Relaxed structures: Mo(110) on Nb2C(01−11) (anti-CdI2 structure)

The metal film is strained to fit the substrate, and the learned potential PET-MAD placed it. DFT then relaxed the substrate's upper half and the film's two nearest planes, with the rest of the film rigid.

The substrate's slab alone (20 C and 40 Nb atoms), relaxed in r2SCAN+rVV10:
60
Lattice="-4.6904 -5.6613 0 10.9443 -5.6613 0 0 0 27.3222" pbc="T T F"
Nb 4.69 -10.256 5.521
C 3.127 -8.785 5.5
C 6.254 -8.785 5.5
Nb -3.127 -4.595 5.521
Nb 0 -4.595 5.521
Nb 3.127 -4.595 5.521
Nb 6.253 -4.595 5.521
C -1.564 -3.123 5.5
C 1.563 -3.123 5.5
C 4.69 -3.123 5.5
Nb 1.564 -7.304 5.826
Nb 4.691 -7.304 5.826
Nb 7.818 -7.304 5.826
Nb 0 -1.643 5.826
Nb 3.127 -1.643 5.826
Nb 3.127 -8.972 7.8
Nb 6.254 -8.972 7.8
Nb -1.563 -3.311 7.8
Nb 1.564 -3.311 7.8
Nb 4.691 -3.311 7.8
C 1.564 -7.437 7.972
C 4.69 -7.437 7.972
C 7.817 -7.437 7.972
C 0 -1.775 7.972
C 3.127 -1.775 7.972
Nb -3.127 -5.909 8.168
Nb 0 -5.909 8.168
Nb 3.127 -5.909 8.168
Nb 6.254 -5.909 8.168
Nb 9.381 -5.909 8.168
Nb 1.564 -7.669 10.154
Nb 4.69 -7.669 10.154
Nb 7.817 -7.669 10.154
Nb 0 -2.007 10.154
Nb 3.127 -2.007 10.154
C -3.127 -6.141 10.35
C 0 -6.141 10.35
C 3.127 -6.141 10.35
C 6.254 -6.141 10.35
C 9.381 -6.141 10.35
Nb 6.254 -10.267 10.523
Nb -1.563 -4.605 10.523
Nb 1.564 -4.605 10.523
Nb 4.691 -4.605 10.523
Nb 7.818 -4.605 10.523
Nb -3.127 -6.272 12.498
Nb 0 -6.272 12.498
Nb 3.127 -6.272 12.498
Nb 6.254 -6.272 12.498
Nb 9.381 -6.272 12.498
C 6.255 -10.453 12.825
Nb 4.693 -8.981 12.804
Nb 7.82 -8.981 12.804
C -1.562 -4.791 12.825
C 1.565 -4.791 12.825
C 4.692 -4.791 12.825
C 7.819 -4.791 12.825
Nb 0.002 -3.32 12.804
Nb 3.129 -3.32 12.804
Nb 6.256 -3.32 12.804

The strained film alone (52 Mo atoms), relaxed in r2SCAN+rVV10:
52
Lattice="-4.6904 -5.6613 0 10.9443 -5.6613 0 0 0 27.3222" pbc="T T F"
Mo 6.303 -10.121 15.141
Mo 4.138 -8.379 15.141
Mo 6.423 -7.072 15.141
Mo 1.973 -6.637 15.141
Mo -2.477 -6.202 15.141
Mo 8.708 -5.766 15.141
Mo 4.258 -5.33 15.141
Mo -0.192 -4.895 15.141
Mo 6.543 -4.024 15.141
Mo 2.093 -3.588 15.141
Mo -2.357 -3.153 15.141
Mo 4.378 -2.282 15.141
Mo -0.072 -1.847 15.141
Mo 4.077 -9.907 17.302
Mo 6.362 -8.601 17.302
Mo 1.913 -8.165 17.302
Mo 8.647 -7.294 17.302
Mo 4.198 -6.859 17.302
Mo -0.252 -6.423 17.302
Mo 6.483 -5.552 17.302
Mo 2.033 -5.117 17.302
Mo -2.417 -4.681 17.302
Mo 4.318 -3.811 17.302
Mo -0.132 -3.375 17.302
Mo 2.153 -2.068 17.302
Mo -0.012 -0.327 17.302
Mo 6.303 -10.124 19.547
Mo 4.138 -8.382 19.547
Mo 6.423 -7.076 19.547
Mo 1.973 -6.64 19.547
Mo -2.477 -6.205 19.547
Mo 8.708 -5.769 19.547
Mo 4.258 -5.334 19.547
Mo -0.192 -4.898 19.547
Mo 6.543 -4.027 19.547
Mo 2.093 -3.592 19.547
Mo -2.356 -3.156 19.547
Mo 4.378 -2.285 19.547
Mo -0.071 -1.85 19.547
Mo 4.078 -9.906 21.769
Mo 6.363 -8.6 21.769
Mo 1.913 -8.164 21.769
Mo 8.648 -7.293 21.769
Mo 4.198 -6.858 21.769
Mo -0.252 -6.422 21.769
Mo 6.483 -5.551 21.769
Mo 2.033 -5.116 21.769
Mo -2.417 -4.68 21.769
Mo 4.318 -3.809 21.769
Mo -0.132 -3.374 21.769
Mo 2.154 -2.067 21.769
Mo -0.011 -0.326 21.769
